Relaxed structures: F-43m InP(110) on P63/m Ba4Ta2O9(0001)

5 cells of InP(110) on 4 of Ba4Ta2O9(0001), with [001] along [11-20]; the film is strained by +3.1% and +1.0% in the plane and −1.5% along its normal. The learned potential PET-MAD placed the film on the substrate, for up to three pairs of terminations. DFT then relaxed up to 6 Å on each side of the interface, with the rest of the substrate held and the rest of the film rigid, and the same atoms of each slab alone.

The interface (48 Ba, 55 In, 108 O, 55 P and 24 Ta atoms), relaxed in r2SCAN+rVV10:
290
Lattice="6.0695 0 0 0 21.0252 0 0 0 60.48" pbc="T T F"
Ba 0.036 10.47 7.252
Ba 0.036 20.983 7.252
O 2.014 10.033 8.569
O 2.014 20.545 8.569
O 5.711 1.758 8.737
O 4.799 9.132 8.73
O 5.711 12.27 8.737
O 4.799 19.645 8.73
O 1.551 4.026 8.788
O 4.758 4.54 8.819
O 2.607 7.179 8.764
O 1.551 14.538 8.788
O 4.758 15.053 8.819
O 2.607 17.692 8.764
Ba 0.042 6.808 9.083
Ba 0.042 17.32 9.083
Ba 3.032 1.915 9.21
Ba 3.032 12.427 9.21
Ta 6.051 3.471 9.594
Ta 3.088 8.76 9.572
Ta 6.051 13.984 9.594
Ta 3.088 19.273 9.572
Ba 3.043 5.264 10.911
Ba 3.043 15.777 10.911
O 1.602 8.309 11.037
O 1.602 18.821 11.037
O 1.175 2.469 11.101
O 4.607 2.931 11.114
O 0.258 5 11.073
O 4.215 7.766 11.067
O 3.35 10.291 11.071
O 1.175 12.982 11.101
O 4.607 13.444 11.114
O 0.258 15.513 11.073
O 4.215 18.278 11.067
O 3.35 20.804 11.071
Ba 6.066 0.001 11.168
Ba 6.066 10.513 11.168
Ta 0 3.504 12.564
Ta 3.035 8.761 12.564
Ta 0 14.017 12.564
Ta 3.035 19.273 12.564
Ba 3.035 1.752 13.011
Ba 0 7.008 13.011
Ba 3.035 12.265 13.011
Ba 0 17.521 13.011
O 5.654 1.862 13.408
O 1.63 3.966 13.408
O 4.855 4.685 13.408
O 2.619 7.118 13.408
O 4.665 9.222 13.408
O 1.82 9.941 13.408
O 5.654 12.374 13.408
O 1.63 14.478 13.408
O 4.855 15.198 13.408
O 2.619 17.631 13.408
O 4.665 19.734 13.408
O 1.82 20.454 13.408
Ba 0 0 15.182
Ba 3.035 5.256 15.182
Ba 0 10.513 15.182
Ba 3.035 15.769 15.182
O 4.249 0.571 16.956
O 1.405 1.291 16.956
O 3.45 3.394 16.956
O 1.214 5.827 16.956
O 4.439 6.547 16.956
O 0.415 8.651 16.956
O 4.249 11.084 16.956
O 1.405 11.803 16.956
O 3.45 13.907 16.956
O 1.214 16.34 16.956
O 4.439 17.06 16.956
O 0.415 19.163 16.956
Ba 0 3.504 17.353
Ba 3.035 8.761 17.353
Ba 0 14.017 17.353
Ba 3.035 19.273 17.353
Ta 3.035 1.752 17.8
Ta 0 7.008 17.8
Ta 3.035 12.265 17.8
Ta 0 17.521 17.8
Ba 0 0 19.286
O 2.745 0.235 19.286
O 4.494 2.26 19.286
O 1.866 2.762 19.286
Ba 3.035 5.256 19.286
O 5.779 5.491 19.286
O 1.459 7.516 19.286
O 4.9 8.018 19.286
Ba 0 10.513 19.286
O 2.745 10.747 19.286
O 4.494 12.772 19.286
O 1.866 13.275 19.286
Ba 3.035 15.769 19.286
O 5.779 16.004 19.286
O 1.459 18.029 19.286
O 4.9 18.531 19.286
Ta 3.035 1.752 20.772
Ta 0 7.008 20.772
Ta 3.035 12.265 20.772
Ta 0 17.521 20.772
Ba 0 3.504 21.22
Ba 3.035 8.761 21.22
Ba 0 14.017 21.22
Ba 3.035 19.273 21.22
O 4.249 0.571 21.617
O 1.405 1.291 21.617
O 3.45 3.394 21.617
O 1.214 5.827 21.617
O 4.439 6.547 21.617
O 0.415 8.651 21.617
O 4.249 11.084 21.617
O 1.405 11.803 21.617
O 3.45 13.907 21.617
O 1.214 16.34 21.617
O 4.439 17.06 21.617
O 0.415 19.163 21.617
Ba 0 0 23.391
Ba 3.035 5.256 23.391
Ba 0 10.513 23.391
Ba 3.035 15.769 23.391
O 5.654 1.862 25.165
O 1.63 3.966 25.165
O 4.855 4.685 25.165
O 2.619 7.118 25.165
O 4.665 9.222 25.165
O 1.82 9.941 25.165
O 5.654 12.374 25.165
O 1.63 14.478 25.165
O 4.855 15.198 25.165
O 2.619 17.631 25.165
O 4.665 19.734 25.165
O 1.82 20.454 25.165
Ba 3.035 1.752 25.561
Ba 0 7.008 25.561
Ba 3.035 12.265 25.561
Ba 0 17.521 25.561
Ta 0.007 3.513 26.03
Ta 3.03 8.771 26.011
Ta 0.003 14.015 25.99
Ta 3.022 19.259 26.022
O 0.313 5.04 27.422
Ba 6.062 10.558 27.417
O 1.162 13.004 27.44
Ba 3.007 15.763 27.446
O 1.573 18.685 27.39
Ba 6.051 20.941 27.407
Ba 3.004 5.342 27.481
O 1.618 8.281 27.497
O 3.281 10.36 27.47
O 4.603 13.477 27.485
O 0.199 15.516 27.484
O 4.237 18.341 27.53
O 0.978 2.442 27.598
O 4.54 3.048 27.558
O 4.25 7.93 27.554
O 3.315 20.759 27.586
Ta 6.034 13.99 28.933
Ta 5.88 3.671 29.003
Ta 3.058 8.924 28.99
Ta 2.957 19.204 29.022
Ba 6.036 17.525 29.384
O 4.803 5.118 29.533
Ba 0.068 7.272 29.492
Ba 3.017 12.313 29.468
Ba 2.733 1.599 29.568
O 1.626 14.561 29.606
O 2.592 17.446 29.605
O 1.502 20.18 29.597
O 1.538 4.002 29.743
O 1.646 10.014 29.728
O 5.743 12.252 29.719
O 2.757 7.258 29.806
O 4.583 9.622 29.912
O 4.791 15.049 29.874
O 5.089 2.519 30.348
O 4.328 19.594 30.325
In 0.06 10.711 31.208
Ba 3.082 5.294 31.368
Ba 2.833 15.733 31.424
P 0.754 0.456 32.336
P 0.881 8.623 32.44
In 5.124 19.585 32.395
P 0.966 12.974 32.457
In 5.43 2.505 32.56
P 0.337 17.265 32.611
P 0.292 4.866 32.711
In 5.619 14.879 33.194
In 5.365 7.076 33.465
P 3.482 2.548 34.41
P 3.755 10.937 34.374
P 3.519 19.438 34.468
In 1.938 0.454 34.561
In 1.993 17.369 34.619
In 1.895 4.585 34.709
In 2.058 9.099 34.675
In 2.13 12.84 34.699
P 3.498 15.115 34.653
P 3.304 6.802 34.794
P 0.442 0.459 36.648
In 4.947 2.52 36.584
In 4.97 10.963 36.6
In 5.005 19.387 36.603
P 0.394 4.611 36.738
In 5.049 6.766 36.742
P 0.445 8.885 36.677
P 0.468 13.041 36.669
In 5.068 15.159 36.712
P 0.466 17.291 36.668
In 1.99 0.447 38.714
P 3.483 2.55 38.714
In 1.99 4.652 38.714
P 3.483 6.755 38.714
In 1.99 8.857 38.714
P 3.483 10.96 38.714
In 1.99 13.062 38.714
P 3.483 15.165 38.714
In 1.99 17.267 38.714
P 3.483 19.37 38.714
P 0.448 0.447 40.763
In 5.024 2.549 40.764
P 0.448 4.652 40.763
In 5.024 6.755 40.764
P 0.448 8.857 40.763
In 5.024 10.96 40.764
P 0.448 13.062 40.763
In 5.024 15.165 40.764
P 0.448 17.267 40.763
In 5.024 19.37 40.764
In 1.99 0.447 42.813
P 3.483 2.55 42.812
In 1.99 4.652 42.813
P 3.483 6.755 42.812
In 1.99 8.857 42.813
P 3.483 10.96 42.812
In 1.99 13.062 42.813
P 3.483 15.165 42.812
In 1.99 17.267 42.813
P 3.483 19.37 42.812
P 0.448 0.447 44.862
In 5.024 2.549 44.863
P 0.448 4.652 44.862
In 5.024 6.755 44.863
P 0.448 8.857 44.862
In 5.024 10.96 44.863
P 0.448 13.062 44.862
In 5.024 15.165 44.863
P 0.448 17.267 44.862
In 5.024 19.37 44.863
In 1.99 0.447 46.912
P 3.483 2.55 46.911
In 1.99 4.652 46.912
P 3.483 6.755 46.911
In 1.99 8.857 46.912
P 3.483 10.96 46.911
In 1.99 13.062 46.912
P 3.483 15.165 46.911
In 1.99 17.267 46.912
P 3.483 19.37 46.911
In 5.043 2.554 48.924
In 5.043 6.759 48.924
In 5.043 10.964 48.924
In 5.043 15.169 48.924
In 5.043 19.375 48.924
P 0.476 0.451 48.982
P 0.476 4.656 48.982
P 0.476 8.861 48.982
P 0.476 13.066 48.982
P 0.476 17.271 48.982
P 3.484 2.554 50.996
P 3.484 6.759 50.996
P 3.484 10.964 50.996
P 3.484 15.169 50.996
P 3.484 19.374 50.996
In 2.006 0.452 51.08
In 2.006 4.657 51.08
In 2.006 8.862 51.08
In 2.006 13.067 51.08
In 2.006 17.272 51.08
In 5.439 2.556 52.591
In 5.439 6.761 52.591
In 5.439 10.966 52.591
In 5.439 15.171 52.591
In 5.439 19.376 52.591
P 0.598 0.451 53.239
P 0.598 4.657 53.239
P 0.598 8.861 53.239
P 0.598 13.067 53.239
P 0.598 17.272 53.239

The strained slab of F-43m InP(110) alone (55 In and 55 P atoms), relaxed in r2SCAN+rVV10:
110
Lattice="6.0695 0 0 0 21.0252 0 0 0 34.56" pbc="T T F"
P 0.615 0.447 6.841
P 0.614 4.652 6.841
P 0.615 8.858 6.841
P 0.615 13.062 6.841
P 0.614 17.267 6.841
In 5.455 2.55 7.498
In 5.455 6.755 7.498
In 5.455 10.96 7.498
In 5.455 15.165 7.498
In 5.455 19.37 7.498
In 2.005 0.445 8.999
In 2.004 4.651 9
In 2.004 8.855 9
In 2.004 13.06 9
In 2.004 17.265 9
P 3.491 2.548 9.094
P 3.491 6.753 9.094
P 3.491 10.958 9.094
P 3.491 15.163 9.094
P 3.491 19.367 9.094
P 0.485 0.442 11.111
P 0.484 4.647 11.111
P 0.484 8.852 11.111
P 0.484 13.057 11.111
P 0.484 17.262 11.111
In 5.049 2.545 11.159
In 5.049 6.75 11.159
In 5.049 10.955 11.159
In 5.049 15.16 11.159
In 5.049 19.365 11.159
In 1.997 0.438 13.181
P 3.491 2.541 13.18
In 1.997 4.643 13.181
P 3.491 6.746 13.18
In 1.997 8.848 13.181
P 3.491 10.951 13.18
In 1.997 13.053 13.181
P 3.491 15.156 13.18
In 1.997 17.258 13.181
P 3.491 19.361 13.18
P 0.456 0.438 15.23
In 5.032 2.54 15.23
P 0.456 4.643 15.23
In 5.032 6.745 15.23
P 0.456 8.848 15.23
In 5.032 10.95 15.23
P 0.456 13.053 15.23
In 5.032 15.156 15.23
P 0.456 17.259 15.23
In 5.032 19.361 15.23
In 1.997 0.438 17.28
P 3.491 2.541 17.279
In 1.997 4.643 17.28
P 3.491 6.746 17.279
In 1.997 8.848 17.28
P 3.491 10.951 17.279
In 1.997 13.053 17.28
P 3.491 15.156 17.279
In 1.997 17.258 17.28
P 3.491 19.361 17.279
P 0.456 0.438 19.328
In 5.032 2.54 19.329
P 0.456 4.643 19.328
In 5.032 6.745 19.329
P 0.456 8.848 19.328
In 5.032 10.95 19.329
P 0.456 13.053 19.328
In 5.032 15.156 19.329
P 0.456 17.259 19.328
In 5.032 19.361 19.329
In 1.997 0.438 21.378
P 3.491 2.541 21.378
In 1.997 4.643 21.378
P 3.491 6.746 21.378
In 1.997 8.848 21.378
P 3.491 10.951 21.378
In 1.997 13.053 21.378
P 3.491 15.156 21.378
In 1.997 17.258 21.378
P 3.491 19.361 21.378
P 0.484 0.442 23.449
In 5.05 2.545 23.391
P 0.484 4.647 23.449
In 5.05 6.75 23.391
P 0.484 8.852 23.449
In 5.05 10.955 23.391
P 0.484 13.057 23.449
In 5.05 15.16 23.391
P 0.484 17.262 23.449
In 5.05 19.366 23.391
In 2.013 0.443 25.546
P 3.491 2.545 25.462
In 2.013 4.648 25.546
P 3.491 6.75 25.462
In 2.013 8.853 25.546
P 3.491 10.955 25.462
In 2.013 13.058 25.546
P 3.491 15.16 25.462
In 2.013 17.263 25.546
P 3.491 19.365 25.462
In 5.447 2.547 27.058
In 5.447 6.752 27.058
In 5.447 10.957 27.058
In 5.447 15.162 27.058
In 5.447 19.367 27.058
P 0.606 0.442 27.706
P 0.606 4.647 27.706
P 0.606 8.852 27.706
P 0.606 13.058 27.706
P 0.606 17.263 27.706
